Relaxed surfaces of Si13Hf12 (P2/m)

Miller indices refer to the conventional cell with roughly a = 3.7 Å, b = 3.7 Å, c = 62.1 Å, beta = 90.7°. A slab's termination, or an adsorbate's site, needn't be the most stable one. Unless it was free, the lattice is the bulk crystal's, which may come from another functional.

A (100) slab (72 Hf and 78 Si atoms), relaxed in r2SCAN with the first 50 atoms held:
150
Lattice="3.6803 0 0 0 62.1127 0 0 0 25.1585" pbc="T T F"
Hf 0 59.014 11.231
Hf 1.84 54.141 11.344
Si 0 56.353 11.313
Si 0 46.543 11.449
Hf 0 49.241 11.415
Si 1.84 51.448 11.386
Hf 0 39.438 11.54
Si 1.84 41.641 11.512
Hf 1.84 44.34 11.477
Si 1.84 31.838 11.637
Hf 1.84 34.536 11.602
Si 0 36.74 11.574
Si 0 0.789 11.708
Hf 1.84 24.732 11.727
Si 0 26.936 11.699
Hf 0 29.634 11.665
Si 0 17.131 11.824
Hf 0 19.83 11.79
Si 1.84 22.034 11.762
Hf 0 10.023 11.915
Si 1.84 12.226 11.887
Hf 1.84 14.927 11.853
Hf 1.84 5.093 11.988
Si 0 7.317 11.957
Si 1.84 2.311 12.087
Si 1.84 59.849 13.071
Hf 0 52.137 13.244
Si 0 54.843 13.201
Hf 1.84 57.067 13.171
Si 0 45.029 13.334
Hf 1.84 47.233 13.306
Si 1.84 49.934 13.272
Hf 1.84 37.428 13.431
Si 1.84 40.126 13.397
Hf 0 42.33 13.369
Si 1.84 30.322 13.522
Hf 0 32.526 13.494
Si 0 35.224 13.459
Si 0 61.371 13.451
Si 1.84 20.519 13.647
Hf 0 22.722 13.619
Si 0 25.42 13.584
Hf 1.84 27.624 13.556
Hf 0 12.919 13.744
Si 0 15.617 13.709
Hf 1.84 17.82 13.681
Si 0 5.807 13.846
Hf 1.84 8.019 13.815
Si 1.84 10.712 13.772
Hf 0 3.146 13.928
Si 0 55.972 7.48
Hf 0 58.658 7.5
Si 0 46.327 7.617
Si 1.84 51.185 7.554
Si 0 36.543 7.744
Si 1.84 41.44 7.681
Si 1.84 31.643 7.807
Hf 0 49.142 7.846
Hf 1.84 53.971 7.79
Si 1.84 21.84 7.932
Si 0 26.742 7.869
Hf 1.84 44.271 7.907
Si 0 16.941 7.994
Hf 1.84 34.483 8.032
Hf 0 39.381 7.969
Si 1.84 2.368 8.148
Si 0 7.151 8.139
Si 1.84 12.045 8.058
Hf 0 29.582 8.094
Hf 0 19.78 8.219
Hf 1.84 24.681 8.157
Hf 0 9.981 8.343
Hf 1.84 14.881 8.281
Hf 1.84 5.064 8.44
Si 0 1.022 8.645
Si 0 60.856 9.011
Si 1.84 59.487 9.278
Hf 1.84 56.834 9.368
Hf 1.84 47.141 9.536
Hf 0 51.999 9.478
Si 0 54.693 9.508
Hf 0 42.253 9.597
Si 0 44.973 9.624
Si 1.84 49.854 9.566
Hf 0 32.458 9.721
Si 0 35.182 9.748
Hf 1.84 37.357 9.659
Si 1.84 40.08 9.686
Hf 0 22.655 9.846
Hf 1.84 27.556 9.784
Si 1.84 30.281 9.81
Hf 1.84 17.753 9.909
Si 1.84 20.477 9.935
Si 0 25.379 9.873
Hf 0 12.854 9.973
Si 0 15.576 9.997
Si 0 5.813 10.135
Hf 1.84 7.974 10.056
Si 1.84 10.682 10.058
Hf 0 3.144 10.242
Hf 0 59.016 14.916
Si 0 56.347 15.023
Si 1.84 51.478 15.1
Hf 1.84 54.186 15.102
Si 1.84 41.683 15.224
Hf 1.84 44.407 15.249
Si 0 46.584 15.161
Hf 0 49.307 15.185
Si 1.84 31.879 15.348
Si 0 36.781 15.286
Hf 0 39.505 15.312
Si 0 26.978 15.411
Hf 0 29.702 15.437
Hf 1.84 34.604 15.375
Si 0 17.187 15.534
Si 1.84 22.08 15.473
Hf 1.84 24.803 15.499
Si 1.84 12.306 15.593
Hf 1.84 15.019 15.623
Hf 0 19.907 15.562
Si 0 7.467 15.651
Hf 0 10.161 15.68
Hf 1.84 5.326 15.791
Si 1.84 2.673 15.88
Si 0 1.304 16.147
Si 0 61.138 16.514
Hf 1.84 57.096 16.719
Hf 0 52.179 16.815
Hf 0 42.38 16.939
Hf 1.84 47.279 16.878
Hf 1.84 37.48 17.002
Si 0 55.009 17.02
Si 1.84 59.792 17.011
Hf 1.84 27.677 17.127
Hf 0 32.578 17.064
Si 1.84 50.115 17.101
Hf 0 22.779 17.189
Si 1.84 40.32 17.227
Si 0 45.219 17.164
Hf 0 13.018 17.312
Hf 1.84 17.889 17.252
Si 0 35.419 17.289
Hf 1.84 8.189 17.369
Si 0 25.617 17.414
Si 1.84 30.517 17.352
Si 0 15.834 17.542
Si 1.84 20.72 17.477
Si 1.84 10.975 17.605
Hf 0 3.502 17.659
Si 0 6.188 17.679
